Relaxed structures: R-3m GeSb2Te4(0001) on Fm-3m Na2Se(111)

4 cells of GeSb2Te4(0001) on 3 of Na2Se(111), with [11-20] along [1-21]; the film is strained by −3.2% and −3.2% in the plane and +3.4% along its normal. The learned potential PET-MAD placed the film on the substrate, for up to three pairs of terminations. DFT then relaxed up to 6 Å on each side of the interface, with the rest of the substrate held and the rest of the film rigid, and the same atoms of each slab alone.

The interface (8 Ge, 30 Na, 16 Sb, 15 Se and 32 Te atoms), relaxed in r2SCAN+rVV10:
101
Lattice="0 8.2494 0 -7.1441 -4.1247 0 0 0 60.48" pbc="T T F"
Na -4.758 -2.748 7.42
Na -7.14 1.377 7.42
Na -2.377 1.377 7.42
Se -7.138 -1.374 8.292
Se -4.756 2.751 8.292
Se -2.375 6.876 8.292
Na -7.134 -4.118 9.314
Na -4.753 0.006 9.314
Na -2.372 4.131 9.314
Na -2.387 -1.378 11.24
Na -4.768 2.747 11.24
Na -0.005 2.747 11.24
Se -4.763 0 12.215
Se 0 0 12.215
Se -2.381 4.125 12.215
Na -4.763 -2.75 13.187
Na -2.381 1.375 13.187
Na 0 5.5 13.187
Na -4.763 0 15.132
Na 0 0 15.132
Na -2.381 4.125 15.132
Se -4.763 -2.75 16.104
Se -2.381 1.375 16.104
Se 0 5.5 16.104
Na -2.381 -1.375 17.076
Na -4.763 2.75 17.076
Na 0 2.75 17.076
Na -4.763 -2.75 19.021
Na -2.381 1.375 19.021
Na 0 5.5 19.021
Se -2.381 -1.375 19.993
Se -4.763 2.75 19.993
Se 0 2.75 19.993
Na -7.142 -4.122 20.986
Na -4.761 0 20.974
Na -2.382 4.123 20.983
Na -4.77 2.756 22.921
Na -0.007 2.759 22.921
Na -2.363 6.871 22.91
Se -7.14 -4.122 23.935
Se -4.763 0.007 23.908
Se -2.377 4.127 23.927
Na -4.74 -2.723 24.784
Na -2.389 1.355 24.797
Na -0.009 5.508 24.877
Te -5.355 0.405 27.724
Te -1.798 6.602 27.726
Te -1.778 2.497 27.766
Te -5.374 4.513 27.771
Sb -6.551 -1.683 29.524
Sb -2.978 0.403 29.517
Sb -6.583 2.385 29.525
Sb -3.019 4.53 29.497
Te -4.174 -1.659 31.579
Te -0.607 0.405 31.57
Te -4.177 2.465 31.567
Te -0.6 4.524 31.582
Ge -5.377 0.38 33.295
Ge -1.805 2.443 33.295
Ge -5.377 4.505 33.295
Ge -1.805 6.568 33.295
Te -6.568 -1.679 35.035
Te -2.996 0.384 35.035
Te -6.568 2.446 35.035
Te -2.996 4.508 35.035
Sb -4.186 -1.682 37.108
Sb -0.614 0.38 37.108
Sb -4.186 2.443 37.108
Sb -0.614 4.505 37.108
Te -5.377 0.383 38.865
Te -1.805 2.446 38.865
Te -5.377 4.508 38.865
Te -1.805 6.57 38.865
Te -6.567 -1.679 41.933
Te -2.995 0.383 41.933
Te -6.567 2.445 41.933
Te -2.995 4.508 41.933
Sb -4.185 -1.679 43.692
Sb -0.613 0.383 43.692
Sb -4.185 2.445 43.692
Sb -0.613 4.508 43.692
Te -5.378 0.383 45.766
Te -1.806 2.445 45.766
Te -5.378 4.508 45.766
Te -1.806 6.57 45.766
Ge -6.567 -1.682 47.508
Ge -2.995 0.38 47.508
Ge -6.567 2.443 47.508
Ge -2.995 4.505 47.508
Te -4.186 -1.677 49.213
Te -0.614 0.386 49.213
Te -4.186 2.448 49.213
Te -0.614 4.51 49.213
Sb -5.371 0.382 51.288
Sb -1.799 2.444 51.288
Sb -5.371 4.507 51.288
Sb -1.799 6.569 51.288
Te -6.565 -1.678 53.045
Te -2.993 0.384 53.045
Te -6.565 2.446 53.045
Te -2.993 4.508 53.045

The strained slab of R-3m GeSb2Te4(0001) alone (8 Ge, 16 Sb and 32 Te atoms), relaxed in r2SCAN+rVV10:
56
Lattice="0 8.2494 0 -7.1441 -4.1247 0 0 0 38.4" pbc="T T F"
Te -5.351 0.419 6.56
Te -1.778 2.481 6.56
Te -5.351 4.543 6.561
Te -1.778 6.606 6.56
Sb -6.559 -1.676 8.316
Sb -2.986 0.386 8.316
Sb -6.559 2.449 8.316
Sb -2.986 4.511 8.316
Te -4.163 -1.648 10.377
Te -0.591 0.414 10.377
Te -4.163 2.477 10.377
Te -0.591 4.539 10.377
Ge -5.365 0.392 12.099
Ge -1.793 2.454 12.099
Ge -5.365 4.516 12.099
Ge -1.793 6.579 12.099
Te -6.556 -1.667 13.839
Te -2.984 0.395 13.839
Te -6.556 2.457 13.839
Te -2.984 4.52 13.839
Sb -4.174 -1.671 15.911
Sb -0.602 0.392 15.911
Sb -4.174 2.454 15.911
Sb -0.602 4.516 15.911
Te -5.365 0.395 17.669
Te -1.793 2.457 17.669
Te -5.365 4.52 17.669
Te -1.793 6.582 17.669
Te -6.555 -1.668 20.736
Te -2.983 0.394 20.736
Te -6.555 2.457 20.736
Te -2.983 4.519 20.736
Sb -4.173 -1.668 22.496
Sb -0.601 0.394 22.496
Sb -4.173 2.457 22.496
Sb -0.601 4.519 22.496
Te -5.365 0.394 24.57
Te -1.793 2.457 24.57
Te -5.365 4.519 24.57
Te -1.793 6.581 24.57
Ge -6.555 -1.67 26.311
Ge -2.983 0.392 26.311
Ge -6.555 2.454 26.311
Ge -2.983 4.516 26.311
Te -4.174 -1.665 28.017
Te -0.602 0.397 28.017
Te -4.174 2.459 28.017
Te -0.602 4.522 28.017
Sb -5.359 0.393 30.092
Sb -1.787 2.456 30.092
Sb -5.359 4.518 30.092
Sb -1.787 6.58 30.092
Te -6.553 -1.667 31.849
Te -2.981 0.395 31.849
Te -6.553 2.458 31.849
Te -2.981 4.52 31.849
